Relaxed surfaces of ZrSc2N3 (P63/mmc)

Miller indices refer to the conventional cell with roughly a = 3.2 Å, c = 16.0 Å. A slab's termination, or an adsorbate's site, needn't be the most stable one. Unless it was free, the lattice is the bulk crystal's, which may come from another functional.

A (10-10) slab (24 N, 16 Sc and 8 Zr atoms, net moment 0.5 μB), relaxed in r2SCAN:
48
Lattice="3.178 0 0 0 15.9238 0 0 0 28.7557" pbc="T T F"
Zr 0 11.943 7.797
N 1.589 10.55 8.436
N 1.589 13.335 8.436
Sc 0 9.306 9.454
Sc 0 14.58 9.454
N 1.589 8.021 10.303
N 1.589 15.865 10.303
Zr 1.589 11.943 10.358
Sc 0 1.185 11.205
Sc 0 6.776 11.205
N 0 10.538 11.236
N 0 13.348 11.236
N 1.589 2.536 12.055
N 1.589 5.426 12.055
Sc 1.589 9.291 12.146
Sc 1.589 14.595 12.146
Zr 0 3.981 12.758
N 0 0 13.002
N 0 7.961 13.002
Zr 0 11.943 13.084
Sc 1.589 1.31 13.894
Sc 1.589 6.652 13.894
N 1.589 10.585 14.021
N 1.589 13.301 14.021
N 0 2.623 14.735
N 0 5.339 14.735
Sc 0 9.271 14.862
Sc 0 14.614 14.862
Zr 1.589 3.981 15.672
N 1.589 0 15.754
N 1.589 7.962 15.754
Zr 1.589 11.943 15.997
Sc 0 1.329 16.61
Sc 0 6.633 16.61
N 0 10.498 16.7
N 0 13.388 16.7
N 1.589 2.576 17.52
N 1.589 5.386 17.52
Sc 1.589 9.147 17.551
Sc 1.589 14.738 17.551
Zr 0 3.981 18.398
N 0 0.059 18.452
N 0 7.903 18.452
Sc 1.589 1.344 19.302
Sc 1.589 6.618 19.302
N 0 2.589 20.319
N 0 5.373 20.319
Zr 1.589 3.981 20.959
